Relaxed crystal structures

(NH4)2CoCl6 (I4/m), relaxed in r2SCAN+rVV10:
{"group": "I4/m", "cell": {"a": 6.936, "c": 9.176}, "sites": [["N", "4d", 0, 0.5, 0.25], ["H", "16i", 0.0882, 0.4178, 0.185], ["Co", "2a", 0, 0, 0], ["Cl", "4e", 0, 0, 0.2406], ["Cl", "8h", 0.2292, 0.2304, 0]]}

Co2NCl (Pna21), relaxed in r2SCAN+rVV10:
{"group": "Pna2_1", "cell": {"a": 5.748, "b": 6.966, "c": 5.636}, "sites": [["Co", "4a", 0.0453, 0.0752, 0.325], ["Co", "4a", 0.3558, 0.1676, 0.9025], ["N", "4a", 0.0549, 0.1329, -0.0013], ["Cl", "4a", 0.4242, 0.1218, 0.4895]]}

Sr2CoNCl2 (Immm), relaxed in r2SCAN+rVV10:
{"group": "Immm", "cell": {"a": 3.821, "b": 3.643, "c": 17.551}, "sites": [["Co", "2a", 0, 0, 0], ["N", "2d", 0, 0.5, 0], ["Sr", "4i", 0, 0, 0.3905], ["Cl", "4i", 0, 0, 0.1863]]}

CoMoCl5 (P-1), relaxed in r2SCAN+rVV10:
{"group": "P-1", "cell": {"a": 6.161, "b": 6.181, "c": 9.404, "alpha": 69.86, "beta": 71.01, "gamma": 78.38}, "sites": [["Mo", "2i", 0.0966, 0.0065, 0.8004], ["Co", "2i", 0.7325, 0.645, 0.6731], ["Cl", "2i", 0.1403, 0.2379, 0.9537], ["Cl", "2i", 0.3427, 0.2474, 0.5628], ["Cl", "2i", 0.0677, 0.7622, 0.6532], ["Cl", "2i", 0.7532, 0.2526, 0.7476], ["Cl", "2i", 0.4376, 0.754, 0.8585]]}

CoMoCl5 (P-1), relaxed in r2SCAN+rVV10:
{"group": "P-1", "cell": {"a": 6.19, "b": 6.203, "c": 9.537, "alpha": 69.79, "beta": 71.21, "gamma": 78.27}, "sites": [["Mo", "2i", 0.0993, 0.0052, 0.7973], ["Co", "2i", 0.7334, 0.6438, 0.6714], ["Cl", "2i", 0.133, 0.2305, 0.9555], ["Cl", "2i", 0.3459, 0.2467, 0.561], ["Cl", "2i", 0.0685, 0.7579, 0.6528], ["Cl", "2i", 0.7521, 0.2518, 0.7455], ["Cl", "2i", 0.4429, 0.7536, 0.8561]]}

LiCoMoCl6 (P312), relaxed in r2SCAN+rVV10:
{"group": "P312", "cell": {"a": 6.146, "c": 5.835}, "sites": [["Co", "1a", 0, 0, 0], ["Mo", "1b", 0, 0, 0.5], ["Li", "1c", "1/3", "2/3", 0], ["Cl", "6l", 0.3186, 0.0034, 0.2483]]}

LiCoMoCl6 (Pnn2), relaxed in r2SCAN+rVV10:
{"group": "Pnn2", "cell": {"a": 5.842, "b": 6.151, "c": 10.683}, "sites": [["Co", "2a", 0, 0, 0], ["Mo", "2b", 0.5, 0, -0.0059], ["Li", "2b", 0.5, 0, 0.3309], ["Cl", "4c", 0.246, 0.3158, -0.0015], ["Cl", "4c", 0.2566, 0.8404, 0.1548], ["Cl", "4c", 0.2457, 0.8434, 0.838]]}

CoMoCl5 (P4/n), relaxed in r2SCAN+rVV10:
{"group": "P4/n", "origin": 2, "cell": {"a": 7.97, "c": 4.907}, "sites": [["Mo", "2c", 0.25, 0.25, 0.2658], ["Co", "2b", 0.25, 0.75, 0.5], ["Cl", "2c", 0.25, 0.25, 0.7589], ["Cl", "8g", 0.3494, 0.5388, 0.2413]]}

CoMoBr3Cl2 (P-1), relaxed in r2SCAN+rVV10:
{"group": "P-1", "cell": {"a": 6.472, "b": 6.33, "c": 9.669, "alpha": 71.54, "beta": 71.45, "gamma": 79.99}, "sites": [["Mo", "2i", 0.094, 0.0036, 0.8033], ["Co", "2i", 0.7419, 0.6511, 0.6722], ["Cl", "2i", 0.1325, 0.2307, 0.9576], ["Br", "2i", 0.3452, 0.2499, 0.5645], ["Cl", "2i", 0.0614, 0.7632, 0.6585], ["Br", "2i", 0.7525, 0.2481, 0.7465], ["Br", "2i", 0.4333, 0.747, 0.8626]]}

CoVCl4 (Cmcm), relaxed in r2SCAN+rVV10:
{"group": "Cmcm", "cell": {"a": 6.981, "b": 10.005, "c": 7.333}, "sites": [["V", "4a", 0, 0, 0], ["Co", "4c", 0, 0.357, 0.25], ["Cl", "8f", 0, 0.2413, -0.0087], ["Cl", "8g", 0.2581, 0.503, 0.25]]}
